Relaxed structures from a DFT study of an O vacancy near the interface of amorphous Al2O3 on amorphous SiO2

They can include metastable forms and reference structures, such as a clean host or a free molecule. Learned potentials proposed many of the starting structures, and made any amorphous part.

A periodic cell (Al104O295Si70, charge +2), relaxed in HSE06:
469
Lattice="11 11 0 -11 11 0 0 0 24.3453" pbc="T T T"
Al 2.361 8.406 0.029
Al 2.39 19.445 0.046
Al 2.509 2.912 0.135
Al -5.623 12.023 0.129
Al 5.356 12.021 0.102
Al 2.494 13.914 0.136
O 2.879 6.351 0.192
Si -3.881 7.43 0.25
O 2.886 17.346 0.227
Si 7.128 7.438 0.283
O 4.155 8.737 0.346
O 1.048 1.965 0.373
Si -2.112 5.163 0.414
O -6.809 8.735 0.359
O 1.031 12.98 0.393
O -6.922 13.159 0.515
O 4.076 13.176 0.506
Si -2.086 16.189 0.486
O -8.62 10.319 0.608
O 2.308 10.307 0.589
Al -4.982 15.834 0.605
Al 5.993 15.842 0.598
Al -0.484 2.814 0.844
Al -10.13 11.229 0.762
Al 0.809 11.244 0.754
Al -0.477 13.849 0.907
O -3.359 4.367 1.155
O -4.934 6.565 1.192
O 6.063 6.566 1.204
Al -1.155 7.775 1.199
O -2.913 8.325 1.243
O 9.465 12.53 1.202
O -3.337 15.383 1.204
Al -1.132 18.768 1.238
O 8.11 8.322 1.274
O -1.507 12.544 1.257
O -1.449 6.051 1.639
Al -7.157 10.048 1.603
Al 3.781 10.076 1.551
O 1.845 7.995 1.68
O -5.838 11.214 1.746
O 5.129 11.202 1.713
O -1.441 17.067 1.733
O 1.881 19.027 1.699
O 2.645 3.71 1.762
O 2.624 14.687 1.774
Al 2.384 6.323 1.92
Al 2.395 17.355 1.948
O -5.555 15.101 2.079
O 5.432 15.124 2.09
Al -6.825 13.951 2.176
Al 4.17 13.961 2.174
O -0.081 3.555 2.399
O -10.388 10.863 2.513
O 0.622 10.899 2.523
O -0.085 14.598 2.467
O -0.499 8.559 2.569
Al -2.48 12.301 2.62
Al 8.497 12.27 2.563
O -0.449 19.501 2.621
Al -3.577 9.12 2.822
Al 7.44 9.095 2.839
Al 1.248 9.206 2.84
O 7.488 10.838 2.783
O -3.485 10.865 2.82
Al -5.548 6.804 2.925
Al 5.426 6.772 2.929
Al 1.282 20.212 2.879
Al -3.87 4.117 2.992
Al -0.677 5.157 2.979
O 1.199 5.542 2.958
O -5.18 8.489 2.973
Al -3.873 15.132 3.036
O 1.214 16.583 3.007
O 5.863 8.431 3.055
O 3.063 9.893 3.142
O -3.903 13.294 3.149
O 7.072 13.274 3.091
Al -0.691 16.181 3.106
Al 1.522 3.687 3.177
O 3.678 6.448 3.177
O -7.913 9.9 3.182
Al 5.916 11.863 3.231
Al 1.536 14.737 3.196
O 3.707 17.469 3.191
Al -5.064 11.884 3.271
O -6.587 13.003 3.639
O 4.375 12.977 3.615
O -2.241 4.384 3.69
O -2.259 15.441 3.757
Al 0.307 0.894 3.908
O 1.652 2 3.881
O -4.622 5.628 3.937
Al 0.304 11.879 3.937
O -4.693 16.587 3.948
O 9.576 12.344 3.975
O -1.38 12.442 4.023
O -2.61 8.408 4.085
O 1.54 13.1 4.054
O -2.554 19.401 4.096
O -0.844 6.277 4.313
Al -0.812 8.005 4.295
Al -0.761 18.979 4.333
O 2.748 4.067 4.435
O 2.826 15.087 4.402
O 0.962 8.554 4.474
O -0.761 17.243 4.54
O 1.008 19.562 4.521
Al 3.861 10.305 4.639
Al 3.001 5.757 4.747
Al -7.118 10.312 4.685
O 5.548 10.842 4.66
O -5.441 10.886 4.72
Al 3.052 16.769 4.761
Al -7.859 13.347 4.983
Al 3.14 13.367 4.992
Al -1.875 5.196 5.329
Al -1.605 2.37 5.403
O -0.124 3.271 5.422
O -10.774 10.909 5.443
O 0.271 10.868 5.442
Al -1.625 13.433 5.465
Al -1.875 16.127 5.477
O -7.409 8.813 5.608
O 3.523 8.832 5.583
O -8.016 11.541 5.599
O 3.015 11.557 5.576
O -0.395 14.682 5.641
Al 7.795 8.179 5.733
O 4.361 5.694 5.824
Al -4.769 5.946 5.755
Al -3.111 8.235 5.79
O 4.407 16.741 5.841
Al -4.833 16.92 5.761
Al 1.838 8.344 5.934
O -3.069 17.385 5.937
O -2.973 6.406 6.039
Al 1.923 19.338 5.958
O -2.618 3.653 6.063
O 1.968 6.606 6.089
O -4.878 7.73 6.146
O 7.945 9.984 6.128
O -3.026 10.059 6.121
O -2.795 14.606 6.077
O 1.983 17.586 6.128
O 6.053 7.717 6.212
O -1.161 8.371 6.166
Al 6.491 11.031 6.2
O -1.089 19.408 6.184
Al -4.502 11.043 6.275
Al -1.289 10.388 6.412
Al 9.67 10.45 6.392
Al 1.628 11.148 6.55
Al -9.421 11.154 6.565
O 6.566 12.661 6.607
O -0.699 5.468 6.71
O -1.42 12.217 6.705
O 9.454 12.224 6.74
O -7.498 13.965 6.699
O 3.45 14.025 6.696
O -4.486 12.63 6.837
Al -6.254 8.507 6.884
Al 4.67 8.553 6.862
Al -0.048 3.904 7.019
O 6.106 15.582 6.995
O -4.959 15.649 7.124
O 5.543 10.026 7.228
Al -3.988 14.189 7.232
Al 7.121 14.161 7.152
Al 4.264 4.574 7.28
O -9.303 9.521 7.334
O 1.671 9.52 7.335
O -5.392 9.967 7.277
Al 4.358 15.545 7.266
O -1.143 16.526 7.27
Al -0.269 15.02 7.353
Al -0.923 18.224 7.509
Al -1.242 6.889 7.583
O 1.239 1.441 7.696
O 1.515 4.234 7.676
O 1.296 12.428 7.697
Al 1.769 5.956 7.78
O 1.395 15.26 7.767
Al 1.892 16.938 7.84
O 10.088 10.431 8.14
Al 2.468 2.805 8.242
O -0.909 10.437 8.183
Al 2.462 13.842 8.245
Al -0.512 1.298 8.317
O 3.456 5.893 8.338
Al -0.426 12.198 8.282
O 3.564 16.845 8.335
O -0.893 3.089 8.372
O 0.413 6.968 8.436
O 0.603 18.081 8.431
O -2.294 8.111 8.495
O -7.014 8.723 8.512
O 3.953 8.777 8.499
O -0.987 13.902 8.545
O -2.207 18.964 8.561
O -2.293 5.691 8.755
Al -8.572 9.376 9.001
Al 2.382 9.386 9.007
Al -5.326 9.594 9.012
Al 5.597 9.665 8.964
O 7.355 14.297 8.953
O -3.711 14.36 9.035
O -6.823 14.642 9.001
O 4.253 14.606 8.978
Al -2.139 9.701 9.196
Al 8.911 9.703 9.187
Al -2.025 4.04 9.344
O 7.273 10.292 9.301
O -3.722 10.437 9.32
Al -3.279 6.982 9.416
Al -3.452 18.238 9.467
O -4.786 7.929 9.646
O 6.053 7.99 9.716
O -5.996 11.117 9.71
O 5.028 11.155 9.718
Al 5.83 14.634 9.838
O 1.878 2.712 9.93
O 1.909 13.726 9.949
Al -2.157 14.042 9.851
Al -5.271 14.685 9.869
O -8.593 10.84 9.971
O 2.432 10.848 9.976
O -0.185 0.98 10.145
Al 3.591 5.324 10.121
Al 3.736 16.317 10.136
O 1.674 5.436 10.189
Al 0.621 6.87 10.211
O -0.096 11.948 10.173
O 1.772 16.453 10.162
Al 0.745 17.893 10.244
O 1.83 8.217 10.29
O 1.923 19.23 10.335
O -5.467 16.318 10.41
O 5.618 16.28 10.39
Al 6.641 11.62 10.511
Al -4.404 11.68 10.455
O -2.596 12.425 10.606
O 9.506 9.819 10.786
O -1.644 9.931 10.838
Al -9.448 12.223 10.805
Al 1.624 12.233 10.838
O 8.28 12.162 10.844
O -1.213 4.135 10.886
O -1.287 15.057 10.95
O -3.204 17.638 11.023
O -3.242 6.722 11.144
O 3.887 6.843 11.138
Al -7.018 10.819 11.104
Al 4.012 10.806 11.123
Si -1.328 11.441 11.144
O -5.069 13.414 11.111
O 5.917 13.382 11.102
O 4.01 17.854 11.129
O -0.691 18.203 11.086
Al -5.14 6.958 11.243
O -0.73 7.279 11.158
Si 9.636 11.368 11.169
Al 1.443 3.933 11.278
Al 5.7 6.93 11.263
Al 1.534 14.954 11.285
Si 2.836 7.983 11.622
Si 2.958 18.979 11.642
O 3.268 4.13 11.671
O 3.326 15.136 11.686
O -7.273 9.315 11.892
O 3.653 9.292 11.866
O -5.132 10.932 11.909
O 5.786 10.882 11.93
O -7.936 11.976 12.059
O 3.076 11.963 12.079
Si -1.947 18.057 12.062
O 0.897 2.322 12.178
O -3.41 3.954 12.209
Si -1.968 7.058 12.15
O 0.908 13.337 12.204
O -3.408 14.943 12.293
Si -1.829 4.265 12.382
Si -1.833 15.293 12.465
O 0.865 4.914 12.626
Si 6.439 13.937 12.596
Si -4.602 13.961 12.642
O 0.898 15.959 12.583
O 10.14 11.578 12.682
O -1.009 11.732 12.678
O 1.898 7.375 12.759
O -4.991 7.739 12.809
O 6.015 7.681 12.788
O 1.998 18.364 12.764
O -1.747 5.729 13.031
O -1.757 16.783 13.021
O -2.457 19.245 13.014
O -2.431 8.229 13.15
Si -0.256 1.958 13.302
Si 3.647 4.027 13.268
Si -0.249 13.018 13.338
O 5.315 14.838 13.33
O -5.738 14.871 13.315
Si 3.712 15.011 13.286
O -1.3 3.153 13.392
Si -4.904 11.227 13.487
Si 6.088 11.215 13.49
O -4.138 12.678 13.502
O 6.865 12.651 13.481
O -1.233 14.26 13.513
Si 1.586 5.974 13.568
Si 1.642 16.974 13.568
Si -7.778 12.101 13.696
Si 3.239 12.092 13.719
Si -3.924 8.39 13.817
Si 7.087 8.371 13.771
O 3.038 5.325 14.017
O -7.915 13.685 13.994
O 3.109 13.677 13.999
O 3.07 16.295 14.032
O -4.118 9.999 14.112
O 6.88 9.97 14.082
O -6.349 11.504 14.138
O 4.658 11.488 14.18
O -8.867 11.199 14.447
O 2.136 11.188 14.451
O 0.125 1.687 14.831
O 0.638 6.408 14.769
O 0.116 12.644 14.842
O 0.676 17.395 14.761
O 7.09 7.691 15.228
O -3.964 7.721 15.279
Si -9.943 11.616 15.592
Si 1.071 11.595 15.607
O 0.259 21.353 16.138
Si -0.035 6.513 16.216
O 0.29 10.333 16.176
Si -0.004 17.516 16.207
O -1.215 5.426 16.437
O -1.187 16.432 16.437
O -0.64 18.987 16.429
O -0.668 7.983 16.457
Si 6.879 7.823 16.827
O -9.179 12.326 16.793
O 1.84 12.344 16.779
Si -4.131 7.837 16.878
O 5.404 7.279 17.203
O 1.144 6.265 17.273
O -5.6 7.292 17.266
Si -0.303 9.317 17.287
O -3.891 9.41 17.32
O 7.1 9.402 17.257
O 1.163 17.276 17.278
Si -0.304 20.331 17.256
O -3.198 17.713 17.548
O -3.206 6.714 17.578
O -2.831 12.18 17.595
O 8.146 12.173 17.578
O 1.701 3.736 17.682
O 1.712 14.748 17.687
Si -2.149 16.512 17.749
Si -2.17 5.499 17.755
O -2.824 3.998 17.932
O -7.798 8.307 17.931
O 3.214 8.299 17.907
O -2.792 15.008 17.931
O 9.443 9.969 18.022
Si 7.96 10.573 18.043
Si 1.868 2.209 18.123
O -1.539 9.983 18.058
Si -3.023 10.588 18.085
Si 1.876 13.217 18.116
O 3.431 5.672 18.25
Si 1.871 5.231 18.252
Si -6.78 7.105 18.317
Si 4.232 7.09 18.27
Si 1.871 16.239 18.271
O 3.428 16.681 18.298
O 0.72 19.993 18.439
O 0.723 8.947 18.46
Si -2.979 13.519 18.573
Si 8.005 13.505 18.567
O -7.697 12.994 18.837
O 3.305 12.992 18.838
O -1.247 6.025 18.983
Si -8.79 8.991 18.996
Si 2.226 8.973 18.983
O -1.248 17.058 18.985
O 0.755 1.679 19.198
O -8.351 10.501 19.242
O 2.639 10.495 19.203
O 0.753 12.679 19.175
O -4.47 13.293 19.198
O 6.527 13.264 19.218
O 7.272 10.738 19.51
O -3.704 10.784 19.553
O 1.135 5.246 19.702
O 1.113 16.246 19.709
O -1.938 2.425 19.817
O 4.745 7.237 19.818
O -1.941 13.435 19.838
O -6.283 7.267 19.867
Si -7.659 11.78 19.909
Si 3.331 11.762 19.893
Si 6.335 11.922 20.124
Si -4.657 11.972 20.136
O -6.154 11.416 20.222
O 4.831 11.386 20.209
Si -0.315 5.725 20.27
O 2.382 8.114 20.346
Si -0.332 16.737 20.282
O 2.336 19.121 20.358
Si 0.807 1.358 20.803
Si 0.8 12.384 20.785
Si 3.71 7.504 21.043
O -1.235 4.679 21.076
Si -7.337 7.532 21.074
O -1.28 15.702 21.073
Si -1.412 3.112 21.199
O -8.606 12.208 21.177
O 2.38 12.181 21.16
Si -1.394 14.129 21.209
O 0.001 0.06 21.303
O -0.066 11.134 21.3
O -0.017 6.839 21.365
O -0.017 17.83 21.395
O 0.119 13.637 21.531
O 0.068 2.563 21.573
O 6.645 12.281 21.638
O -4.364 12.395 21.639
O 3.407 6.191 21.919
O 3.374 17.216 21.949
O 4.356 8.604 22.035
O -6.711 8.651 22.059
O -1.09 8.974 22.11
O -1.097 19.952 22.172
O -2.444 2.827 22.405
Si -0.929 10.511 22.534
O -2.364 13.798 22.453
Si 0.001 7.873 22.587
Si 10.121 10.493 22.554
Si 0.002 18.849 22.63
O -2.375 11.191 22.729
O 8.704 11.231 22.739
Si -3.279 12.517 22.808
Si 7.725 12.5 22.796
O 1.505 8.365 22.908
O 1.503 19.351 22.945
O 2.516 4.073 23.25
Si 3.45 5.37 23.304
Si -5.945 9.169 23.345
Si 5.046 9.162 23.345
O 2.489 15.084 23.261
Si 3.427 16.378 23.322
O -5.859 10.738 23.38
O 5.076 10.734 23.366
O -4.541 8.373 23.51
O 6.467 8.407 23.566
O -6.022 15.927 23.627
O 4.955 15.918 23.621
O -3.015 6.236 23.889
O -2.994 17.246 23.94
O -0.523 7.356 24.03
O -0.218 10.523 23.968
O -0.162 21.498 23.986
O -0.511 18.316 24.074
O -1.018 4.169 24.228
O 6.89 12.724 24.159
O -4.102 12.758 24.176
O -0.994 15.203 24.285

A periodic cell (Al104O295Si70, charge +1, net moment 1 μB), relaxed in HSE06:
469
Lattice="11 11 0 -11 11 0 0 0 24.3453" pbc="T T T"
Al 2.368 8.414 0.031
Al 2.382 19.448 0.048
Al 2.501 2.906 0.131
Al -5.629 12.016 0.126
Al 5.358 12.01 0.111
Al 2.494 13.906 0.14
O 2.879 6.345 0.192
O 2.883 17.339 0.225
Si -3.88 7.424 0.256
Si 7.125 7.422 0.281
O 4.164 8.727 0.347
O 1.039 1.961 0.369
Si -2.117 5.157 0.417
O -6.816 8.734 0.357
O 1.031 12.969 0.391
O -6.932 13.146 0.506
O 4.076 13.166 0.504
Si -2.094 16.171 0.48
O -8.628 10.318 0.607
O 2.334 10.305 0.59
Al -4.991 15.819 0.603
Al 5.988 15.833 0.597
Al -0.491 2.808 0.85
Al -10.14 11.228 0.77
Al 0.831 11.231 0.759
Al -0.481 13.833 0.905
O -3.365 4.36 1.151
O 6.058 6.55 1.199
O -4.937 6.557 1.19
Al -1.154 7.767 1.212
O -2.912 8.318 1.248
O -1.522 12.534 1.249
O 9.458 12.523 1.204
O -3.344 15.369 1.196
Al -1.139 18.757 1.241
O 8.105 8.311 1.268
O -1.455 6.044 1.64
Al -7.165 10.046 1.605
Al 3.798 10.052 1.573
O 1.85 7.998 1.679
O -5.841 11.207 1.74
O 5.131 11.197 1.72
O -1.443 17.052 1.72
O 1.877 19.023 1.697
O 2.638 3.695 1.757
O 2.623 14.673 1.775
Al 2.381 6.322 1.92
Al 2.39 17.35 1.947
O -5.562 15.078 2.069
O 5.427 15.114 2.086
Al -6.835 13.935 2.174
Al 4.169 13.948 2.178
O -0.09 3.545 2.403
O -10.392 10.861 2.519
O 0.627 10.88 2.521
O -0.087 14.581 2.461
O -0.492 8.54 2.583
Al -2.483 12.29 2.622
Al 8.497 12.266 2.574
O -0.455 19.497 2.617
Al -3.576 9.107 2.833
Al 7.433 9.091 2.837
O 7.487 10.834 2.782
O -3.487 10.852 2.821
O 1.187 5.536 2.935
Al -5.555 6.793 2.926
Al 5.419 6.771 2.929
Al 1.253 9.191 2.858
Al 1.274 20.205 2.882
Al -3.875 4.11 2.996
Al -0.685 5.148 2.982
O 5.845 8.438 3.011
O -5.178 8.474 2.97
Al -3.879 15.122 3.036
O 1.209 16.567 2.99
O -3.908 13.281 3.145
O 7.069 13.269 3.091
Al -0.696 16.165 3.095
Al 1.518 3.685 3.173
O 3.67 6.448 3.179
O -7.919 9.892 3.181
O 3.066 9.879 3.158
Al 5.917 11.855 3.245
Al 1.531 14.724 3.198
O 3.7 17.462 3.189
Al -5.07 11.874 3.273
O -6.597 12.987 3.635
O 4.38 12.972 3.621
O -2.248 4.386 3.687
O -2.261 15.423 3.751
Al 0.303 0.885 3.924
O 1.643 1.999 3.883
O -4.633 5.615 3.933
Al 0.31 11.864 3.937
O -4.705 16.575 3.931
O 9.576 12.345 3.983
O -1.375 12.423 4.016
O 1.555 13.078 4.034
O -2.605 8.386 4.087
O -2.564 19.393 4.088
O -0.832 6.255 4.327
Al -0.804 7.983 4.312
Al -0.771 18.976 4.336
O 2.746 4.07 4.425
O 2.818 15.079 4.403
O 0.971 8.532 4.488
O -0.762 17.239 4.506
O 1.004 19.557 4.52
Al -7.132 10.301 4.69
Al 3.866 10.286 4.661
O 5.549 10.829 4.668
O -5.45 10.855 4.703
Al 3.001 5.757 4.76
Al 3.045 16.762 4.766
Al -7.87 13.342 4.983
Al 3.141 13.357 4.995
Al -1.872 5.174 5.34
Al -1.603 2.343 5.432
O -0.132 3.262 5.442
O 0.277 10.851 5.44
O -10.779 10.903 5.457
Al -1.603 13.422 5.459
Al -1.864 16.136 5.471
O -7.417 8.803 5.614
O 3.525 8.821 5.607
O -8.027 11.534 5.597
O 3.015 11.549 5.581
O -0.344 14.639 5.605
Al 7.792 8.168 5.735
O 4.354 5.71 5.831
Al -4.773 5.933 5.754
Al -3.107 8.209 5.794
O 4.405 16.729 5.836
Al -4.83 16.91 5.757
O -3.07 17.376 5.897
O -2.984 6.384 6.023
Al 1.844 8.332 5.957
Al 1.909 19.332 5.965
O -2.627 3.632 6.061
O 1.959 6.593 6.108
O 6.044 7.718 6.145
O -3.019 10.033 6.115
O 7.949 9.976 6.117
O -2.735 14.606 6.101
O 1.984 17.579 6.122
O -4.881 7.718 6.156
O -1.158 8.347 6.176
Al -4.495 11.014 6.248
Al 6.497 11.012 6.216
O -1.089 19.402 6.182
Al -1.286 10.377 6.417
Al 9.667 10.416 6.436
Al 1.629 11.138 6.557
Al -9.427 11.156 6.578
O 6.557 12.651 6.596
O -0.71 5.453 6.729
O -1.411 12.201 6.699
O -4.453 12.615 6.741
O -7.523 13.958 6.687
O 3.454 14.016 6.695
O 9.451 12.199 6.761
Al -6.259 8.501 6.889
Al 4.687 8.528 6.884
Al -0.046 3.892 7.042
O -4.976 15.572 7.033
O 6.099 15.571 6.995
O 5.565 9.998 7.246
Al 7.11 14.147 7.152
Al -3.972 14.161 7.203
O -1.067 16.539 7.183
Al 4.269 4.554 7.271
O -9.305 9.52 7.338
O 1.665 9.516 7.346
O -5.392 9.963 7.27
Al -0.254 15.012 7.316
Al 4.351 15.542 7.267
Al -0.953 18.231 7.542
Al -1.224 6.881 7.609
O 1.234 1.435 7.716
O 1.513 4.229 7.7
O 1.297 12.424 7.695
Al 1.787 5.947 7.811
O 1.404 15.253 7.76
Al 1.878 16.936 7.84
O -0.909 10.434 8.187
O 10.071 10.414 8.187
Al 2.461 13.838 8.243
Al -0.526 1.271 8.343
Al 2.48 2.803 8.257
O 3.478 5.879 8.342
Al -0.426 12.2 8.282
O 3.558 16.849 8.329
O -0.903 3.074 8.384
O 0.606 18.088 8.429
O 0.424 6.959 8.457
O -2.285 8.108 8.507
O -7.015 8.731 8.517
O 3.954 8.761 8.504
O -0.982 13.908 8.524
O -2.19 18.963 8.595
O -2.302 5.686 8.758
Al -8.58 9.376 9.006
Al 2.403 9.39 9.013
Al -5.326 9.602 9.008
Al 5.661 9.63 8.988
O -3.735 14.277 9.008
O 7.344 14.291 8.954
O -6.811 14.612 8.975
O 4.247 14.61 8.978
Al 8.892 9.632 9.247
Al -2.139 9.703 9.204
Al -3.5 17.913 9.237
Al -2.036 4.032 9.347
O -3.722 10.443 9.311
O 7.302 10.362 9.302
Al -3.281 6.981 9.418
O -4.785 7.934 9.645
O 6.13 7.996 9.666
O -5.995 11.128 9.699
O 5.042 11.13 9.721
Al -2.162 14.067 9.824
Al 5.822 14.636 9.84
O 1.89 2.717 9.945
O 1.905 13.733 9.945
Al -5.267 14.689 9.85
O -8.595 10.844 9.973
O 2.439 10.859 9.973
Al 3.636 5.37 10.142
Al 3.726 16.324 10.131
O -0.189 0.99 10.17
O 1.708 5.454 10.202
Al 0.647 6.883 10.235
O -0.093 11.952 10.171
O 1.765 16.463 10.156
Al 0.726 17.902 10.237
O 1.848 8.231 10.306
O 1.918 19.233 10.339
Al -4.401 11.701 10.439
O -5.478 16.304 10.43
O 5.615 16.287 10.385
Al 6.657 11.622 10.511
O -2.591 12.439 10.594
O 9.497 9.835 10.838
O -1.65 9.945 10.846
Al -9.454 12.227 10.812
Al 1.629 12.239 10.835
O -1.235 4.143 10.891
O 8.277 12.195 10.907
O -1.261 15.057 10.929
O -3.247 17.713 11.001
O -3.239 6.73 11.147
O 3.947 6.897 11.123
Al -7.018 10.827 11.092
Al 4.024 10.816 11.122
Si -1.33 11.458 11.14
O -5.083 13.416 11.107
O 5.911 13.398 11.11
O 4.006 17.858 11.129
O -0.694 18.219 11.092
Al -5.144 6.962 11.239
Al 5.811 6.991 11.212
O -0.719 7.287 11.165
Si 9.628 11.38 11.199
Al 1.482 3.942 11.286
Al 1.518 14.966 11.274
Si 2.876 7.998 11.63
Si 2.956 18.986 11.64
O 3.291 4.145 11.686
O 3.314 15.146 11.683
O -7.264 9.319 11.879
O 3.63 9.335 11.911
O -5.121 10.934 11.894
O 5.79 10.904 11.941
Si -1.996 18.091 12.016
Si -1.961 7.062 12.149
O -7.932 11.976 12.06
O 3.084 11.987 12.069
O 0.913 2.339 12.19
O -3.42 3.972 12.24
O 0.908 13.349 12.201
O -3.394 14.93 12.241
Si -1.837 4.272 12.39
Si -1.828 15.319 12.433
O 0.881 4.921 12.628
Si 6.428 13.949 12.604
Si -4.591 13.966 12.623
O 0.893 15.976 12.575
O 10.16 11.595 12.707
O -1.017 11.755 12.675
O 1.933 7.366 12.756
O -4.991 7.744 12.805
O 6.003 7.728 12.785
O 2.01 18.383 12.78
O -1.74 5.738 13.036
O -1.785 16.808 12.981
O -2.457 19.262 13.026
O -2.428 8.232 13.152
Si -0.241 1.979 13.311
Si 3.677 4.034 13.278
Si -0.257 13.045 13.329
O -5.71 14.875 13.331
O 5.3 14.854 13.331
Si 3.698 15.02 13.282
O -1.291 3.17 13.403
Si -4.892 11.233 13.47
Si 6.083 11.23 13.501
O -4.127 12.682 13.487
O 6.847 12.674 13.507
O -1.231 14.294 13.499
Si 1.61 5.976 13.569
Si 1.635 16.988 13.561
Si -7.764 12.105 13.693
Si 3.235 12.102 13.709
Si -3.922 8.397 13.809
Si 7.086 8.395 13.764
O 3.053 5.32 14.037
O -7.889 13.687 13.998
O 3.099 13.686 14.001
O 3.057 16.302 14.034
O -4.111 10.006 14.105
O 6.881 9.994 14.103
O -6.336 11.501 14.13
O 4.646 11.496 14.186
O 2.121 11.203 14.435
O -8.854 11.208 14.454
O 0.147 1.717 14.843
O 0.659 6.415 14.77
O 0.103 12.667 14.837
O 0.67 17.402 14.758
O 7.081 7.709 15.227
O -3.968 7.727 15.273
Si -9.932 11.63 15.592
Si 1.059 11.612 15.589
O 0.259 21.371 16.138
Si -0.025 6.52 16.209
O 0.28 10.347 16.161
Si -0.01 17.526 16.2
O -1.206 5.434 16.436
O -0.661 7.99 16.449
O -1.192 16.442 16.437
O -0.641 18.999 16.428
Si 6.875 7.834 16.82
O -9.166 12.325 16.803
O 1.828 12.348 16.772
Si -4.132 7.84 16.87
O 5.402 7.287 17.209
O 1.144 6.274 17.28
O -5.598 7.291 17.267
Si -0.302 9.329 17.273
O -3.896 9.415 17.314
O 7.098 9.411 17.264
O 1.154 17.285 17.276
Si -0.303 20.344 17.25
O -3.203 17.724 17.547
O -3.201 6.722 17.571
O -2.836 12.187 17.59
O 8.149 12.182 17.577
O 1.704 3.741 17.686
O 1.703 14.753 17.683
Si -2.156 16.522 17.747
Si -2.163 5.509 17.75
O -2.816 4.007 17.93
O -7.794 8.314 17.932
O 3.211 8.304 17.908
O -2.798 15.016 17.931
O -1.542 9.988 18.045
O 9.445 9.979 18.022
Si 7.962 10.582 18.041
Si 1.873 2.215 18.127
Si -3.025 10.593 18.074
Si 1.869 13.221 18.107
Si 1.87 5.237 18.255
O 3.43 5.678 18.256
Si -6.781 7.106 18.314
Si 4.231 7.098 18.273
Si 1.862 16.246 18.263
O 3.421 16.685 18.29
O 0.723 8.966 18.45
O 0.723 20.002 18.433
Si -2.982 13.525 18.568
Si 8.01 13.513 18.564
O -7.694 13.002 18.847
O 3.301 12.997 18.826
O -1.248 6.036 18.984
Si -8.789 8.995 18.995
Si 2.222 8.979 18.983
O -1.256 17.066 18.986
O 0.758 1.685 19.201
O -8.351 10.505 19.248
O 2.641 10.499 19.209
O 0.752 12.684 19.172
O -4.471 13.295 19.199
O 6.53 13.277 19.212
O -3.704 10.783 19.544
O 7.276 10.752 19.51
O 1.131 5.249 19.705
O 1.108 16.251 19.704
O -1.937 2.43 19.816
O 4.739 7.245 19.823
O -1.942 13.439 19.831
O -6.287 7.259 19.866
Si -7.659 11.784 19.914
Si 3.331 11.773 19.887
Si 6.337 11.936 20.12
Si -4.656 11.97 20.132
O -6.154 11.416 20.219
O 4.832 11.4 20.201
Si -0.318 5.73 20.273
O 2.373 8.116 20.344
Si -0.336 16.742 20.279
O 2.336 19.122 20.354
Si 0.808 1.365 20.805
Si 0.801 12.39 20.782
Si 3.7 7.507 21.046
O -1.243 4.684 21.073
Si -7.34 7.526 21.074
O -1.282 15.705 21.069
Si -1.412 3.116 21.2
O -8.606 12.211 21.181
O 2.383 12.196 21.155
Si -1.399 14.132 21.205
O -0.005 0.072 21.304
O -0.055 11.134 21.298
O -0.019 6.839 21.373
O -0.019 17.832 21.395
O 0.112 13.637 21.529
O 0.072 2.575 21.57
O 6.644 12.298 21.633
O -4.358 12.379 21.636
O 3.401 6.191 21.919
O 3.366 17.21 21.946
O 4.344 8.609 22.038
O -6.706 8.641 22.057
O -1.084 8.978 22.112
O -1.094 19.957 22.162
O -2.439 2.825 22.407
O -2.377 13.805 22.442
Si -0.915 10.514 22.537
Si 0.003 7.874 22.595
Si 10.116 10.497 22.553
Si 0.001 18.854 22.628
O -2.358 11.201 22.733
O 8.695 11.228 22.733
Si -3.278 12.516 22.807
Si 7.721 12.502 22.796
O 1.509 8.363 22.91
O 1.505 19.353 22.94
O 2.511 4.069 23.246
Si 3.446 5.367 23.304
Si -5.947 9.163 23.347
Si 5.052 9.153 23.347
O 2.489 15.075 23.262
Si 3.424 16.373 23.322
O -5.86 10.732 23.373
O 5.101 10.724 23.366
O -4.542 8.37 23.517
O 6.467 8.383 23.553
O -6.026 15.918 23.619
O 4.954 15.917 23.614
O -3.013 6.234 23.89
O -2.993 17.234 23.933
O -0.522 7.363 24.038
O -0.198 10.521 23.966
O -0.166 21.502 23.983
O -0.511 18.326 24.072
O -1.021 4.164 24.23
O 6.885 12.726 24.157
O -4.11 12.755 24.169
O -1 15.185 24.279
